Relaxed structures from a DFT study of a regular Si atom (as a self-trapping site) near the interface of HfO2/SiO2 on Si(001)

They can include metastable forms and reference structures, such as a clean host or a free molecule. Learned potentials proposed many of the starting structures, and made any amorphous part.

A periodic cell (H4Hf33O130Si122, charge -1, net moment 1 μB), relaxed in r2SCAN:
289
Lattice="10.8885 0 0 0 10.8885 0 1.0762 -0.3654 37.9438" pbc="T T T"
O 2.859 2.731 0.109
O 8.326 8.108 0.163
Si 4.038 3.855 0.288
Si 9.466 9.267 0.265
Si 1.601 1.735 0.419
Si 2.011 7.053 0.382
Si 4.109 9.386 0.424
Si 7.208 6.973 0.498
Si 7.516 1.799 0.578
Si 9.185 3.575 0.612
Si 0.247 8.149 1.544
Si 2.831 0.053 1.614
Si 8.49 0.018 1.715
Si 5.677 2.783 1.654
Si 3.035 5.463 1.721
Si 5.641 8.195 1.745
Si 8.312 5.386 1.797
Si 0.111 2.764 1.853
Si 4.274 1.381 2.979
Si 9.788 6.796 3
Si 1.533 9.534 3.001
Si 1.567 4.159 3.075
Si 4.348 6.806 3.132
Si 7.041 9.573 3.053
Si 9.79 1.294 3.196
Si 6.928 4.108 3.161
Si 5.634 0.03 4.381
Si 2.933 2.741 4.375
Si 8.352 2.708 4.428
Si 0.218 5.492 4.439
Si 2.916 8.193 4.38
Si 8.411 8.167 4.369
Si 5.648 5.471 4.534
Si 0.263 10.838 4.493
Si 1.613 1.374 5.789
Si 6.988 1.368 5.779
Si 4.255 4.082 5.803
Si 9.734 4.091 5.77
Si 1.574 6.85 5.78
Si 7.064 6.839 5.805
Si 4.288 9.544 5.761
Si 9.742 9.498 5.796
Si 8.366 0 7.102
Si 0.216 2.731 7.121
Si 5.643 2.731 7.129
Si 2.914 5.475 7.125
Si 5.665 8.194 7.128
Si 2.957 0.019 7.153
Si 8.398 5.45 7.154
Si 0.212 8.16 7.157
Si 4.319 1.382 8.517
Si 9.719 1.365 8.467
Si 1.564 4.119 8.483
Si 7.003 4.084 8.491
Si 4.296 6.814 8.485
Si 9.747 6.809 8.53
Si 1.576 9.53 8.494
Si 7.032 9.55 8.495
Si 11.059 -0.017 9.813
Si 8.351 2.711 9.836
Si 2.957 2.788 9.818
Si 5.651 5.449 9.846
Si 2.957 8.182 9.844
Si 5.698 0.026 9.855
Si 11.101 5.445 9.871
Si 8.371 8.181 9.861
Si 1.566 1.383 11.058
Si 9.687 4.086 11.184
Si 1.589 6.823 11.206
Si 6.994 6.819 11.208
Si 4.359 9.536 11.188
Si 7.032 1.362 11.274
Si 4.319 4.107 11.258
Si 9.708 9.541 11.253
Si 2.97 0.089 12.38
Si 11.064 2.657 12.411
Si 5.68 2.732 12.637
Si 2.968 5.516 12.588
Si 8.343 5.465 12.553
Si 5.684 8.182 12.613
Si 11.111 8.179 12.562
Si 8.335 -0.036 12.679
Si 1.529 4.042 13.695
Si 1.672 9.613 13.732
Si 4.279 1.317 13.913
Si 9.79 1.33 13.913
Si 9.733 6.819 13.917
Si 7.017 4.125 14.01
Si 4.255 6.923 14.034
Si 7.005 9.483 14.138
Si 2.624 2.519 15.046
Si 0.562 0.191 15.147
Si 10.937 5.184 15.053
Si 8.732 2.977 15.167
Si 3.282 8.778 15.202
Si 5.094 10.403 15.216
Si 5.856 5.769 15.29
Si 8.24 7.848 15.441
O 1.572 1.394 15.613
O 9.846 4.088 15.684
O 7.061 6.767 15.769
H 0.836 5.81 16.14
O 3.059 3.333 16.395
O 8.174 2.203 16.505
H 5.369 -0.054 16.62
O 11.199 10.257 16.558
O 5.122 5.403 16.709
O 2.494 8.656 16.681
O 8.907 8.105 16.943
Si 1.286 9.368 17.518
Si 2.591 3.39 17.937
O 6.471 3.547 17.92
Si 7.862 2.723 17.998
O 10.028 5.925 17.993
O 1.067 3.984 18.075
Si 5.31 4.654 18.112
Si 9.787 7.518 18.177
O 11.225 8.258 18.223
O 9.222 3.479 18.507
O 2.678 1.91 18.566
O 3.822 4.22 18.63
Si 10.5 4.503 18.631
O 1.961 10.265 18.693
O 7.47 1.501 18.962
O 5.936 5.584 19.292
Si 2.065 0.769 19.509
O 9.01 7.756 19.623
O 0.564 1.29 19.887
O 6.667 10.083 19.986
O 10.723 4.75 20.21
Si 7.536 0.558 20.252
O 9.128 0.26 20.461
Si 6.38 5.195 20.799
O 2.926 0.597 20.868
Si 10.395 1.044 21.055
O 7.826 4.544 21.085
Si 9.197 8 21.215
Hf 5.998 8.806 21.304
O 5.281 4.163 21.439
O 6.374 6.666 21.51
O 7.07 1.228 21.642
O 10.359 8.964 21.601
O 3.251 5.77 21.666
Hf 9.72 4.477 21.813
O 10.033 2.427 21.902
O 4.146 8.243 21.89
O 7.853 8.574 22.047
O 9.322 6.589 22.074
O 2.843 3.156 22.169
Si 3.885 4.376 22.192
O 1.547 7.707 22.155
O 11.057 0.294 22.336
Si 3.011 7.196 22.373
O 5.398 10.282 22.574
Hf 3.14 1.045 22.776
O 11.288 4.823 23.145
Hf 0.691 9.246 23.127
Hf 7.58 6.641 23.324
O 2.586 9.968 23.288
Hf 6.576 0.861 23.528
O 4.896 1.963 23.578
O 1.59 1.825 23.739
O 6.467 5.016 23.822
O 3.838 4.61 23.851
Hf 10.434 1.553 23.954
O 8.407 1.991 24.005
O 8.857 4.876 23.952
O 3.343 7.217 24.049
O 5.879 7.622 24.042
Hf 4.439 9.203 24.123
Hf 1.843 3.839 24.174
Hf 10.425 6.043 24.73
O 11.458 7.84 24.663
O 10.632 10.615 24.733
O 8.724 7.461 24.784
O 6.219 10.158 24.89
Hf 7.502 3.617 25.012
Hf 5.038 5.933 24.986
O 3.715 0.344 25.062
O 10.996 3.082 25.26
O 6.577 1.683 25.541
O 1.376 5.491 25.466
Hf 4.537 2.206 25.716
O 2.714 3.021 25.901
O 5.585 4.02 25.932
Hf 2.154 7.326 26.011
O 3.714 8.781 26.029
O 6.696 6.283 26.326
O 3.756 6.031 26.508
O 8.601 9.779 26.521
O 9.786 6.006 26.607
Hf 6.818 -0.232 26.754
O 1.455 0.784 26.849
Hf 8.296 7.595 26.781
Hf 10.521 10.43 26.79
O 7.993 3.767 26.905
O 1.28 9.13 26.869
Hf 3.02 10.482 26.906
O 9.922 1.462 27.037
Hf 0.937 2.724 27.16
O 4.69 0.901 27.351
O 6.489 8.832 27.557
Hf 6.507 4.925 27.894
O 9.971 7.955 28.018
O 1.944 6.915 28.07
O 7.263 1.145 28.188
O 10.387 3.925 28.2
O 2.238 3.801 28.319
Hf 8.874 2.506 28.381
O 4.903 3.683 28.459
Hf 3.378 5.481 28.497
O 8.021 6.183 28.548
Hf 9.953 5.865 28.753
O 5.222 6.402 28.847
O 2.771 9.731 28.869
O 10.618 10.343 28.873
Hf 0.832 8.521 28.98
Hf 5.595 1.89 29.208
O 0.921 1.878 29.346
O 7.298 3.481 29.404
Hf 5.759 8.343 29.39
O 5.408 10.503 29.664
O 3.722 1.52 29.891
O 11.068 6.945 30.109
Hf 2.351 2.982 30.204
O 9.276 1.89 30.271
O 2.9 5.122 30.38
O 7.374 8.216 30.367
Hf 3.603 10.377 30.526
Hf 10.896 0.499 30.587
O 9.537 4.676 30.738
O 4.401 8.486 30.888
O 0.914 9.371 30.886
O 5.846 2.514 31.237
Hf 7.926 3.256 31.4
O 1.938 0.867 31.602
O 1.05 3.697 31.655
Si 7.707 8.411 31.938
Si 10.572 4.513 31.961
O 3.499 3.39 32.069
O 7.066 4.938 32.073
Hf 11.162 7.879 32.149
O 9.17 7.847 32.189
O 9.877 0.103 32.275
O 2.392 7.221 32.256
O 7.462 9.958 32.311
Si 4.827 2.607 32.516
Hf 2.512 5.193 32.469
O 7.803 1.712 32.618
O 11.233 5.825 32.62
O 3.198 9.845 32.695
O 6.498 7.597 32.755
Si 8.404 0.255 32.926
O 4.253 1.118 32.867
O 4.72 5.953 32.941
Si 2.737 0.484 32.994
Hf 4.049 7.962 32.966
O 9.75 3.603 33.061
Si 6.371 5.945 33.097
O 5.436 3.318 33.848
O 11.18 8.732 33.93
O 1.915 0.785 34.311
O 2.437 5.211 34.423
O 8.255 0.076 34.546
O 7.178 5.842 34.507
Si 9.974 3.446 34.731
O 3.406 7.626 34.812
O 11.501 2.889 35.057
O 8.774 2.517 35.243
O 9.246 7.473 35.228
O 3.478 2.544 35.31
O 9.629 4.923 35.272
Si 1.948 1.961 35.447
Si 5.106 2.802 35.383
Si 10.741 8.148 35.368
O 6.19 1.57 35.514
Si 8.475 6.067 35.481
Si 2.434 6.462 35.451
Si 7.804 1.248 35.569
O 11.81 6.984 35.709
O 5.436 3.81 36.617
O 10.803 9.227 36.603
O 1.86 1.27 36.904
O 2.859 5.899 36.909
O 7.856 5.998 36.975
O 8.155 0.791 37.062
H 10.731 3.626 37.216
H 5.833 9.594 37.155
O 4.107 7.885 37.872

A periodic cell (H4Hf33O130Si122), relaxed in r2SCAN:
289
Lattice="10.8885 0 0 0 10.8885 0 1.0762 -0.3654 37.9438" pbc="T T T"
O 2.9 2.752 0.12
O 8.31 8.1 0.199
Si 4.059 3.891 0.315
Si 1.997 7.055 0.347
Si 9.449 9.261 0.254
Si 1.629 1.762 0.404
Si 4.106 9.392 0.398
Si 7.492 1.804 0.527
Si 7.193 6.96 0.498
Si 9.18 3.579 0.575
Si 0.241 8.152 1.526
Si 2.838 0.063 1.597
Si 8.471 0.028 1.682
Si 5.689 2.793 1.661
Si 3.017 5.486 1.72
Si 5.628 8.199 1.732
Si 0.106 2.774 1.826
Si 8.314 5.379 1.79
Si 4.274 1.387 2.969
Si 9.786 6.8 2.986
Si 1.53 9.542 2.979
Si 7.03 9.582 3.03
Si 1.555 4.167 3.061
Si 4.338 6.818 3.126
Si 9.78 1.302 3.163
Si 6.937 4.111 3.164
Si 5.63 0.034 4.376
Si 2.925 2.747 4.366
Si 8.357 2.708 4.434
Si 0.212 5.498 4.435
Si 2.908 8.204 4.379
Si 8.401 8.174 4.354
Si 0.251 -0.044 4.472
Si 5.643 5.476 4.527
Si 1.601 1.378 5.775
Si 6.983 1.368 5.776
Si 4.249 4.088 5.794
Si 9.734 4.097 5.771
Si 7.056 6.846 5.796
Si 1.567 6.855 5.776
Si 9.733 9.505 5.782
Si 4.283 9.553 5.758
Si 8.361 0.001 7.108
Si 0.213 2.734 7.128
Si 5.635 2.736 7.131
Si 2.908 5.479 7.129
Si 5.659 8.198 7.133
Si 2.946 0.026 7.152
Si 8.389 5.457 7.156
Si 11.09 8.167 7.156
Si 4.311 1.387 8.518
Si 9.714 1.366 8.473
Si 1.56 4.121 8.489
Si 6.996 4.089 8.494
Si 4.292 6.816 8.489
Si 9.74 6.814 8.533
Si 1.566 9.536 8.495
Si 7.025 9.552 8.502
Si 11.053 -0.016 9.829
Si 8.343 2.712 9.849
Si 2.952 2.791 9.836
Si 5.689 0.031 9.866
Si 11.094 5.449 9.883
Si 5.645 5.452 9.861
Si 2.946 8.186 9.855
Si 8.364 8.181 9.878
Si 1.559 1.386 11.075
Si 9.679 4.089 11.196
Si 1.58 6.826 11.218
Si 6.985 6.82 11.226
Si 4.349 9.542 11.198
Si 7.022 1.364 11.287
Si 4.314 4.11 11.275
Si 9.702 9.541 11.269
Si 2.962 0.09 12.406
Si 11.056 2.661 12.436
Si 2.959 5.52 12.608
Si 8.335 5.463 12.582
Si 5.675 8.188 12.634
Si 11.105 8.177 12.583
Si 8.324 -0.034 12.699
Si 5.673 2.733 12.662
Si 1.524 4.045 13.716
Si 1.664 9.611 13.753
Si 4.275 1.316 13.938
Si 9.78 1.328 13.932
Si 9.729 6.818 13.94
Si 7.008 4.122 14.039
Si 4.247 6.924 14.052
Si 6.996 9.487 14.162
Si 2.618 2.521 15.073
Si 10.933 5.185 15.082
Si 0.552 0.187 15.172
Si 8.723 2.967 15.2
Si 3.272 8.778 15.231
Si 5.089 10.405 15.25
Si 5.841 5.77 15.318
Si 8.235 7.85 15.468
O 1.562 1.393 15.617
O 9.84 4.085 15.688
O 7.053 6.769 15.772
H 0.838 5.812 16.162
O 3.047 3.337 16.411
O 8.175 2.184 16.527
H 5.364 -0.049 16.65
O 11.19 10.25 16.572
O 5.094 5.421 16.723
O 2.481 8.656 16.696
O 8.904 8.106 16.954
Si 1.275 9.366 17.547
O 6.463 3.56 17.875
Si 7.845 2.726 18.018
Si 2.579 3.389 17.961
O 10.02 5.92 17.986
O 1.054 3.983 18.077
Si 5.301 4.657 18.124
Si 9.777 7.511 18.198
O 11.216 8.25 18.233
O 9.21 3.482 18.508
O 2.668 1.905 18.571
O 3.815 4.218 18.64
Si 10.489 4.504 18.648
O 1.955 10.269 18.704
O 7.422 1.526 18.989
O 5.942 5.579 19.291
Si 2.06 0.771 19.534
O 8.993 7.747 19.628
O 11.448 1.293 19.9
O 6.654 10.086 19.992
O 10.718 4.759 20.217
Si 7.518 0.561 20.27
O 9.117 0.278 20.438
Si 6.381 5.198 20.807
O 2.927 0.594 20.88
Si 10.379 1.049 21.062
O 7.825 4.54 21.079
Si 9.189 8.002 21.223
Hf 5.989 8.811 21.322
O 5.275 4.166 21.433
O 6.377 6.673 21.505
O 10.36 8.967 21.578
O 7.068 1.216 21.667
O 3.241 5.768 21.657
Hf 9.713 4.477 21.829
O 10.023 2.432 21.906
O 4.134 8.241 21.866
O 9.316 6.592 22.077
O 1.538 7.707 22.144
O 7.852 8.582 22.056
O 2.847 3.151 22.169
Si 3.88 4.378 22.188
O 11.026 0.291 22.343
Si 3.002 7.197 22.362
O 5.381 10.284 22.59
Hf 3.145 1.045 22.796
O 11.288 4.825 23.143
Hf 0.682 9.243 23.122
Hf 7.576 6.647 23.331
O 2.574 9.965 23.288
Hf 6.57 0.847 23.556
O 4.898 1.965 23.596
O 1.582 1.822 23.734
O 3.831 4.618 23.844
O 6.461 5.019 23.805
O 8.853 4.869 23.945
Hf 10.429 1.544 23.971
O 8.401 1.982 24.011
O 3.335 7.224 24.038
O 5.869 7.626 24.03
Hf 4.421 9.202 24.132
Hf 1.842 3.838 24.17
Hf 10.421 6.036 24.733
O 11.451 7.833 24.653
O 10.636 10.604 24.736
O 8.724 7.454 24.786
O 6.2 10.142 24.912
Hf 7.489 3.611 24.996
Hf 5.033 5.933 24.975
O 3.702 0.344 25.064
O 10.999 3.089 25.259
O 1.374 5.488 25.463
O 6.57 1.672 25.555
Hf 4.539 2.196 25.739
O 2.714 3.02 25.897
O 5.579 4.019 25.919
Hf 2.139 7.327 26.004
O 3.707 8.776 26.037
O 6.697 6.266 26.308
O 3.746 6.04 26.494
O 8.591 9.775 26.508
O 9.795 5.997 26.611
Hf 8.286 7.588 26.784
Hf 10.508 10.415 26.793
Hf 6.795 10.608 26.782
O 1.449 0.784 26.853
O 7.999 3.755 26.882
O 1.266 9.123 26.863
Hf 3.001 10.472 26.913
O 9.929 1.457 27.006
Hf 0.942 2.722 27.151
O 4.686 0.869 27.362
O 6.533 8.776 27.59
Hf 6.5 4.902 27.873
O 9.958 7.96 28.016
O 1.916 6.909 28.069
O 7.271 1.114 28.183
O 10.387 3.907 28.207
Hf 8.871 2.485 28.339
O 2.246 3.792 28.318
O 4.908 3.622 28.424
Hf 3.356 5.488 28.471
O 8.016 6.166 28.538
Hf 9.947 5.86 28.743
O 5.221 6.342 28.821
O 2.71 9.745 28.872
O 10.615 10.354 28.874
Hf 11.696 8.527 28.993
Hf 5.603 1.862 29.192
O 0.961 1.871 29.383
O 7.301 3.462 29.378
Hf 5.767 8.265 29.427
O 5.407 10.437 29.642
O 3.761 1.506 29.931
O 11.025 6.957 30.125
O 9.28 1.862 30.239
Hf 2.392 2.991 30.207
O 2.918 5.138 30.361
O 7.278 8.059 30.522
Hf 3.614 10.323 30.512
Hf 10.938 0.504 30.604
O 9.539 4.669 30.742
O 4.327 8.411 30.831
O 11.755 9.385 30.91
O 5.885 2.491 31.239
Hf 7.989 3.223 31.341
O 2.038 0.857 31.636
O 1.078 3.736 31.63
Si 10.592 4.523 31.953
O 3.545 3.454 32.059
O 7.056 4.811 32.133
Si 7.595 8.481 32.069
O 7.626 10.111 32.086
Hf 11.088 7.891 32.166
O 2.401 7.277 32.301
O 9.089 7.906 32.311
O 10.004 0.286 32.371
Hf 2.494 5.302 32.43
Si 4.855 2.662 32.473
O 11.211 5.846 32.626
O 7.84 1.792 32.675
O 3.395 9.905 32.709
Si 8.476 0.327 32.895
O 4.725 5.91 32.944
Si 2.854 0.512 33.02
Hf 4.231 7.988 33
O 6.298 8.063 32.971
O 4.336 1.257 33.056
O 9.803 3.597 33.058
Si 6.151 5.252 33.352
O 5.487 3.591 33.836
O 11.148 8.753 33.947
O 2.007 0.804 34.332
O 2.445 5.212 34.403
O 8.22 0.063 34.504
O 7.1 5.732 34.569
Si 10.018 3.441 34.708
O 3.475 7.612 34.825
O 11.55 2.918 35.056
O 8.859 2.476 35.249
O 9.225 7.43 35.248
O 3.523 2.648 35.303
O 9.61 4.897 35.273
O 6.217 1.695 35.394
Si 1.999 2.007 35.424
Si 5.126 2.898 35.405
Si 2.454 6.475 35.411
Si 10.721 8.128 35.358
Si 7.814 1.26 35.506
Si 8.45 6.028 35.481
O 11.827 6.997 35.701
O 5.474 3.873 36.649
O 10.765 9.211 36.602
O 1.917 1.323 36.888
O 2.858 5.896 36.888
O 8.058 0.814 37.032
O 7.846 5.973 36.987
H 5.834 9.593 37.131
H 10.744 3.657 37.197
O 4.092 7.897 37.874

A periodic cell (H4Hf33O130Si122), relaxed in r2SCAN:
289
Lattice="10.8885 0 0 0 10.8885 0 1.0762 -0.3654 37.9438" pbc="T T T"
O 2.906 2.727 0.139
O 8.392 8.157 0.229
Si 4.071 3.868 0.263
Si 2.043 7.051 0.346
Si 9.531 9.323 0.281
Si 1.659 1.712 0.417
Si 4.157 9.379 0.403
Si 7.563 1.833 0.601
Si 9.254 3.588 0.633
Si 7.312 6.983 0.558
Si 0.305 8.168 1.539
Si 2.897 0.048 1.618
Si 8.53 0.045 1.735
Si 5.719 2.816 1.657
Si 3.068 5.472 1.704
Si 5.688 8.196 1.738
Si 8.403 5.394 1.849
Si 0.17 2.752 1.859
Si 4.33 1.391 2.977
Si 9.865 6.82 3.022
Si 1.591 9.539 3.004
Si 7.081 9.581 3.05
Si 1.616 4.162 3.068
Si 4.388 6.806 3.12
Si 9.838 1.306 3.211
Si 6.979 4.119 3.174
Si 5.679 0.037 4.388
Si 2.979 2.745 4.378
Si 2.966 8.193 4.389
Si 8.454 8.179 4.376
Si 8.398 2.716 4.452
Si 0.279 5.495 4.452
Si 5.689 5.48 4.539
Si 0.309 10.84 4.5
Si 1.652 1.382 5.792
Si 7.029 1.37 5.79
Si 4.297 4.089 5.806
Si 9.78 4.105 5.782
Si 7.101 6.849 5.809
Si 1.625 6.852 5.794
Si 9.782 9.508 5.804
Si 4.331 9.552 5.767
Si 8.406 0.004 7.123
Si 0.255 2.736 7.137
Si 5.678 2.736 7.143
Si 2.958 5.476 7.146
Si 5.704 8.201 7.144
Si 2.992 0.025 7.164
Si 8.432 5.459 7.168
Si 0.248 8.163 7.168
Si 4.352 1.388 8.528
Si 9.756 1.37 8.485
Si 1.6 4.122 8.498
Si 7.036 4.091 8.503
Si 4.336 6.818 8.502
Si 9.781 6.816 8.543
Si 1.607 9.537 8.505
Si 7.066 9.556 8.512
Si 11.091 -0.016 9.839
Si 2.989 2.789 9.844
Si 5.727 0.032 9.874
Si 8.38 2.714 9.858
Si 11.131 5.448 9.89
Si 5.684 5.452 9.871
Si 2.984 8.186 9.864
Si 8.402 8.183 9.885
Si 1.594 1.387 11.083
Si 9.713 4.092 11.202
Si 1.613 6.826 11.224
Si 7.022 6.824 11.232
Si 4.383 9.546 11.203
Si 7.056 1.366 11.295
Si 4.348 4.11 11.281
Si 9.736 9.543 11.277
Si 2.997 0.093 12.414
Si 11.085 2.661 12.439
Si 2.989 5.518 12.612
Si 8.368 5.467 12.585
Si 5.705 8.19 12.636
Si 11.136 8.175 12.589
Si 8.354 -0.034 12.705
Si 5.704 2.732 12.669
Si 1.549 4.047 13.719
Si 1.693 9.613 13.754
Si 4.304 1.318 13.949
Si 9.807 1.332 13.935
Si 9.757 6.82 13.948
Si 7.036 4.129 14.037
Si 4.273 6.929 14.049
Si 7.019 9.489 14.164
Si 2.637 2.52 15.074
Si 10.96 5.185 15.089
Si 0.575 0.186 15.169
Si 8.747 2.973 15.197
Si 3.295 8.776 15.235
Si 5.863 5.773 15.313
Si 5.113 10.403 15.259
Si 8.252 7.852 15.465
O 1.587 1.388 15.622
O 9.868 4.082 15.695
O 7.073 6.768 15.779
H 0.866 5.809 16.171
O 3.05 3.345 16.412
O 8.179 2.192 16.518
O 11.203 10.242 16.563
H 5.393 -0.057 16.661
O 5.099 5.42 16.71
O 2.494 8.645 16.697
O 8.915 8.121 16.951
Si 1.284 9.357 17.54
O 6.457 3.562 17.875
Si 7.84 2.728 18.008
Si 2.574 3.395 17.958
O 10.016 5.923 17.976
O 1.049 3.985 18.081
Si 5.294 4.66 18.113
Si 9.78 7.514 18.193
O 11.223 8.246 18.235
O 9.2 3.484 18.508
O 2.664 1.91 18.566
O 3.809 4.227 18.636
Si 10.48 4.507 18.641
O 1.962 10.266 18.694
O 7.413 1.518 18.965
O 5.927 5.588 19.281
Si 2.049 0.771 19.517
O 8.984 7.746 19.617
O 11.43 1.285 19.872
O 6.629 10.082 19.969
Si 7.501 0.552 20.244
O 10.697 4.769 20.212
O 9.1 0.265 20.416
Si 6.349 5.2 20.797
O 2.909 0.597 20.868
Si 10.36 1.043 21.033
O 7.791 4.541 21.073
Si 9.158 8 21.214
Hf 5.954 8.815 21.302
O 5.244 4.167 21.422
O 6.336 6.671 21.503
O 7.05 1.21 21.64
O 10.323 8.965 21.582
O 3.213 5.773 21.651
Hf 9.68 4.476 21.812
O 9.996 2.428 21.875
O 4.104 8.243 21.872
O 7.814 8.58 22.036
O 9.278 6.589 22.067
O 1.506 7.705 22.144
O 2.812 3.159 22.157
Si 3.851 4.381 22.18
O 11.01 0.291 22.315
Si 2.971 7.198 22.362
O 5.352 10.286 22.57
Hf 3.108 1.042 22.78
O 11.248 4.835 23.126
Hf 11.538 9.246 23.114
Hf 7.534 6.642 23.317
O 2.544 9.965 23.277
Hf 6.543 0.857 23.526
O 4.864 1.964 23.57
O 1.544 1.824 23.708
O 3.801 4.618 23.836
O 6.422 5.017 23.814
Hf 10.391 1.55 23.935
O 8.814 4.876 23.936
O 8.367 2 23.988
O 3.301 7.223 24.039
O 5.835 7.624 24.036
Hf 1.803 3.839 24.144
Hf 4.392 9.206 24.124
Hf 10.386 6.041 24.715
O 11.415 7.839 24.652
O 10.587 10.609 24.707
O 8.689 7.47 24.76
O 6.175 10.159 24.885
O 3.673 0.339 25.05
Hf 7.462 3.619 25.001
Hf 4.991 5.935 24.98
O 10.956 3.087 25.226
O 6.544 1.682 25.531
O 1.331 5.489 25.452
Hf 4.498 2.202 25.699
O 2.678 3.013 25.849
O 5.542 4.019 25.931
Hf 2.099 7.327 26.008
O 3.666 8.782 26.031
O 6.658 6.279 26.309
O 3.7 6.041 26.502
O 8.55 9.794 26.498
O 9.727 6.002 26.589
Hf 6.763 -0.224 26.75
Hf 8.25 7.609 26.745
O 1.412 0.781 26.808
Hf 10.473 10.433 26.763
O 7.961 3.772 26.893
O 1.232 9.131 26.861
Hf 2.97 10.479 26.909
O 9.88 1.467 26.997
Hf 0.905 2.721 27.123
O 4.655 0.9 27.334
O 6.462 8.809 27.523
Hf 6.466 4.922 27.878
O 9.916 7.965 27.977
O 1.844 6.892 28.068
O 7.231 1.16 28.166
O 10.362 3.926 28.174
O 2.247 3.743 28.255
Hf 8.852 2.503 28.358
O 4.868 3.691 28.459
Hf 3.311 5.467 28.48
O 7.965 6.208 28.555
Hf 9.897 5.86 28.72
O 5.173 6.384 28.83
O 10.566 10.357 28.841
O 2.678 9.746 28.883
Hf 11.634 8.534 28.968
Hf 5.563 1.909 29.184
O 0.874 1.86 29.305
O 7.273 3.491 29.379
Hf 5.78 8.303 29.352
O 5.415 10.466 29.605
O 3.713 1.507 29.869
O 10.895 6.987 30.13
Hf 2.3 2.963 30.179
O 9.216 1.865 30.259
O 2.663 5.103 30.305
O 7.413 8.333 30.388
Hf 3.621 10.361 30.493
Hf 10.886 0.502 30.571
O 9.527 4.593 30.721
O 4.395 8.442 30.791
O 11.629 9.357 30.884
O 5.836 2.555 31.219
Hf 7.903 3.226 31.362
O 1.935 0.821 31.572
O 0.988 3.566 31.644
Si 10.559 4.426 31.949
O 3.449 3.366 32.003
Si 7.57 8.466 31.964
O 7.249 5.003 32.079
Hf 11.188 7.807 32.139
O 9.916 0.188 32.308
O 2.199 7.321 32.277
Hf 2.507 5.212 32.426
O 8.716 7.356 32.444
O 7.567 9.962 32.442
Si 4.791 2.635 32.487
O 4.326 5.933 32.492
O 7.779 1.729 32.65
O 11.14 5.781 32.58
O 3.248 9.811 32.595
O 4.26 1.127 32.833
O 6.396 7.577 32.779
Si 2.77 0.427 32.948
Hf 4.105 7.797 32.855
Si 8.475 0.33 32.991
Si 7.471 6.265 32.986
O 9.763 3.594 33.131
O 5.404 3.342 33.816
O 10.989 8.794 33.857
O 1.995 0.688 34.312
O 2.36 5.201 34.41
O 7.639 5.869 34.513
O 8.367 0.163 34.607
Si 10.086 3.43 34.769
O 3.625 7.508 34.766
O 11.563 2.772 35.074
O 3.521 2.499 35.329
O 8.817 2.62 35.339
Si 5.133 2.825 35.347
Si 2.017 1.868 35.438
O 9.956 4.917 35.396
Si 2.548 6.456 35.4
O 9.433 7.492 35.434
Si 10.858 8.275 35.378
O 6.25 1.626 35.509
Si 7.858 1.329 35.606
Si 8.803 6.038 35.635
O 1.147 7.228 35.664
O 5.444 3.831 36.601
O 10.882 9.337 36.637
O 1.934 1.194 36.913
O 2.887 5.885 36.891
O 8.179 0.836 37.099
O 8.047 5.911 37.055
H 5.882 9.594 37.141
H 10.834 3.629 37.251
O 4.147 7.885 37.863
